Relaxed structures: Cd3AsCl2Br

One point defect at a time was put into Cd3AsCl2Br: Cl vacancy (2-fold site); Br vacancy; Cl interstitial. The perfect cell has 28 atoms. Its lattice was held, and the atoms relaxed.

Cd3AsCl2Br (Pm), relaxed in r2SCAN:
{"group": "Pm", "cell": {"a": 7.037, "b": 4.49, "c": 7.412, "beta": 97.14}, "sites": [["As", "1a", 0.8378, 0, 0.6704], ["Br", "1b", 0.9317, 0.5, 0.1759], ["Cd", "1a", 0.0319, 0, 0.9844], ["Cd", "1a", 0.5005, 0, 0.7586], ["Cd", "1b", 0.9335, 0.5, 0.5469], ["Cl", "1a", 0.3878, 0, 0.0669], ["Cl", "1b", 0.3222, 0.5, 0.634]]}

A neutral Cl vacancy (2-fold site) in Cd3AsCl2Br (Pm), 28-atom cell, spin-polarized, relaxed in r2SCAN:
27
Lattice="-6.5931 0 6.9303 7.45 0 7.8689 -7.0216 8.981 -0.4693" pbc="T T T"
Cd -3.435 4.595 1.603
As -1.287 0 2.27
Cl -4.664 6.852 2.285
Cd -7.425 6.787 2.807
Cd -0.404 2.194 3.277
Br -7.204 2.27 5.631
Br -6.847 6.867 5.552
Br 0.175 2.114 6.022
Br -0.182 6.711 6.101
Cl -3.966 0 6.557
Cl -3.903 4.487 6.65
Cd -6.385 4.546 7.048
Cd -6.403 0 7.117
Cl 3.119 4.494 7.119
Cd 0.637 4.435 7.518
Cd 1.141 0 7.684
Cd -2.856 0 8.809
Cd -3.007 4.386 9.003
Cd 3.695 0 9.263
As -7.602 4.509 9.293
As -0.47 0 9.749
Cl -4.235 2.129 9.685
As -0.581 4.472 9.763
Cl -4.161 6.585 9.941
Cd -6.813 6.719 10.294
Cl 2.86 2.396 10.411
Cd 0.209 2.262 10.763

A neutral Cl vacancy (2-fold site) in Cd3AsCl2Br (Pm), 28-atom cell, spin-polarized, relaxed in PBEsol:
27
Lattice="-6.653 0 7.0031 7.3264 0 7.7696 -6.9897 8.8872 -0.3833" pbc="T T T"
Cd 0.123 0 0.159
Cd -3.453 4.545 1.66
As -1.32 0 2.251
Cl -4.649 6.772 2.404
Cd -7.368 6.722 2.857
Cd -0.378 2.165 3.24
Br -6.859 6.805 5.595
Br 0.131 2.082 5.978
Br -0.275 6.633 6.063
Cl -4.098 0 6.664
Cl -4.013 4.43 6.723
Cd -6.478 4.509 7.099
Cl 2.976 4.457 7.107
Cd 0.512 4.378 7.482
Cd 1.015 0 7.647
Cd -2.98 0 8.885
Cd -3.117 4.342 9.046
Cd 3.516 0 9.216
As -7.668 4.465 9.344
As -0.566 0 9.724
As -0.678 4.422 9.728
Cl -4.312 2.115 9.79
Cl -4.242 6.513 10.017
Cl 2.748 2.375 10.4
Cd -6.857 6.647 10.358
Cd 0.132 2.241 10.741
Br 0.061 2.254 13.449

A neutral Br vacancy in Cd3AsCl2Br (Pm), 28-atom cell, relaxed in r2SCAN:
27
Lattice="-6.5931 0 6.9303 7.45 0 7.8689 -7.0216 8.981 -0.4693" pbc="T T T"
Cd -6.601 8.602 -0.146
Cd -3.461 4.488 1.497
Cl -4.666 6.782 2.175
As -1.052 0.032 2.336
As -1.052 4.458 2.336
Cd -7.339 6.79 2.892
Cd -0.228 2.245 3.319
Br -7.134 6.851 5.623
Br -0.285 2.245 6.088
Br -0.113 6.621 6.092
Cl -3.864 0.12 6.539
Cl -3.864 4.371 6.539
Cl 3.088 0.151 7.024
Cl 3.088 4.34 7.024
Cd -6.172 4.87 7.254
Cd 0.641 0.1 7.589
Cd 0.641 4.391 7.589
Cd -2.942 0.063 8.93
Cd -2.942 4.428 8.93
Cd 3.989 0.002 9.366
As -7.586 8.967 9.384
Cl -4.238 6.689 9.575
Cl -4.174 2.245 9.837
As -0.565 4.505 9.853
Cd -6.911 6.681 10.292
Cl 2.897 2.245 10.392
Cd 0.232 2.245 10.662

A neutral Br vacancy in Cd3AsCl2Br (Pm), 28-atom cell, relaxed in PBEsol:
27
Lattice="-6.653 0 7.0031 7.3264 0 7.7696 -6.9897 8.8872 -0.3833" pbc="T T T"
Cd -6.602 8.481 -0.009
Cd -3.478 4.45 1.544
Cl -4.638 6.718 2.289
As -1.075 0.025 2.371
As -1.075 4.418 2.371
Cd -7.252 6.716 2.977
Cd -0.195 2.222 3.303
Br -7.223 6.739 5.683
Br -0.385 2.222 6.046
Br -0.233 6.591 6.066
Cl -4.007 0.152 6.621
Cl -4.007 4.292 6.621
Cl 2.941 0.133 7
Cl 2.941 4.311 7
Cd -6.265 4.85 7.378
Cd 0.502 0.076 7.515
Cd 0.502 4.368 7.515
Cd -3.141 8.881 8.93
Cd -3.061 0.077 8.973
Cd -3.061 4.366 8.973
As -7.65 8.846 9.402
Cl -4.301 6.612 9.675
As -0.661 4.485 9.785
Cl -4.235 2.222 9.962
Cd 0.201 2.222 10.412
Cl 2.816 2.222 10.384
Cd -6.915 6.615 10.363

A neutral Cl interstitial in Cd3AsCl2Br (Pm), 28-atom cell, spin-polarized, relaxed in r2SCAN:
29
Lattice="-6.5931 0 6.9303 7.45 0 7.8689 -7.0216 8.981 -0.4693" pbc="T T T"
Cd -3.234 4.715 1.284
As -8.077 8.818 1.723
Cl -4.672 6.623 2.384
Cd -7.409 6.492 2.65
Cd -0.419 2.178 3.111
Br -7.031 6.55 5.402
Br -0.161 2.152 5.864
Br -0.318 6.446 6.018
Cl -11.011 8.777 6.175
Cl -3.784 3.761 6.291
Cd -6.512 8.857 6.83
Cd -6.096 4.388 6.946
Cl 2.999 0.117 7.143
Cd 0.837 4.275 7.418
Cd -10.186 8.859 8.508
Cd -2.772 3.952 8.602
Cl -4.036 6.178 8.985
Cd -3.12 8.844 9.03
As -7.444 4.581 9.11
As -7.713 8.849 9.096
As -0.442 4.079 9.625
Cl -4.261 2.093 9.775
Cl 3.076 2.572 10.033
Cd -6.427 6.751 10.217
Cd 0.603 1.895 10.742
Cl -4.802 8.712 11.01
Br 0.141 2.173 13.429
Cl -3.376 4.684 13.766
Cd -6.07 8.796 14.22

A neutral Cl interstitial in Cd3AsCl2Br (Pm), 28-atom cell, spin-polarized, relaxed in PBEsol (doubtful):
29
Lattice="-6.653 0 7.0031 7.3264 0 7.7696 -6.9897 8.8872 -0.3833" pbc="T T T"
Cd -3.283 4.631 1.358
As -8.057 8.723 1.796
Cl -4.605 6.578 2.491
Cd -7.284 6.444 2.736
Cd -0.356 2.143 3.106
Br -7.004 6.488 5.459
Br -0.245 2.137 5.832
Br -0.425 6.404 5.93
Cl -11.137 8.672 6.31
Cl -3.886 3.653 6.399
Cd -6.542 8.783 6.901
Cd -6.197 4.295 6.976
Cl 2.911 0.182 7.165
Cd 0.655 4.277 7.359
Cd -10.222 8.783 8.579
Cd -2.898 3.929 8.687
Cl -4.18 6.115 9.008
As -7.521 4.497 9.141
Cd -3.237 8.735 9.126
As -7.756 8.764 9.137
As -0.535 4.073 9.601
Cl -4.308 2.056 9.887
Cl 2.957 2.555 10.125
Cd -6.544 6.68 10.227
Cd 0.493 1.874 10.676
Cl -4.894 8.596 11.057
Br -0.043 2.128 13.335
Cl -3.606 4.628 13.846
Cd -6.3 8.704 14.253
